Computed properties of Zr5TiBSb2 (Amm2)

Zr5TiBSb2 was derived from Ti6BSb2 (P-62m; itself a constructed crystal) by replacing 83.3% of the Ti by Zr in an ordered pattern.

Method
We optimised the atoms and lattice with plane-wave r2SCAN in VASP, keeping the symmetry. For comparison we relaxed it with PBEsol (VASP) and the machine-learned potential PET-OMat-S.

Computing times, on virtual CPUs of a shared Intel Xeon server
Method | k-points | One run
r2SCAN (VASP) | 6×6×10 | 3.3 min on 6 CPUs
PBEsol (VASP) | 6×6×10 | 4.4 min on 2 CPUs
PET-OMat-S | n/a | under 1 s on 1 CPU
One run is the wall time to compute the 9-atom cell from scratch, at fixed geometry with those k-points, plus any analysis of its bands, orbitals and charges, which differs between methods.

The density of states is a broadened average over interpolated bands, and can be 20% or more from the value at the Fermi level itself.

Properties
Property | Method and value
Formation energy (eV/atom) | r2SCAN gives −0.694, PBEsol gives −0.663, PET-OMat-S gives −0.584
Volume per atom (Å³) | r2SCAN gives 19.99, PBEsol gives 19.39, PET-OMat-S gives 20.08
Bulk modulus (GPa) | PET-OMat-S gives 115
Density of states within 0.4 eV of E_F (states/eV per atom) | r2SCAN gives 0.44, PBEsol gives 0.53

It has no band gap in r2SCAN, and the states at the Fermi level are mainly Zr d and Ti d.

Stability
At 0 K, PET-OMat-S finds no imaginary vibration in a supercell of 18 atoms. Its r2SCAN energy of mixing from Ti6BSb2 and Zr6BSb2 in the P-62m structure is −7 meV/atom.

Structure
The crystal is orthorhombic (Amm2). Its primitive cell in fractional coordinates:
a, b, c = 7.443, 7.439, 3.753 Å; α, β, γ = 90°, 90°, 120.02°
B 0.0165 0 0
Zr 0.0013 0.6144 0
Zr 0.6052 0 0
Zr 0.387 0.3856 0
Zr 0.0018 0.2291 0.5
Zr 0.7727 0.7709 0.5
Ti 0.2241 0 0.5
Sb 0.6598 0.3282 0.5
Sb 0.3316 0.6718 0.5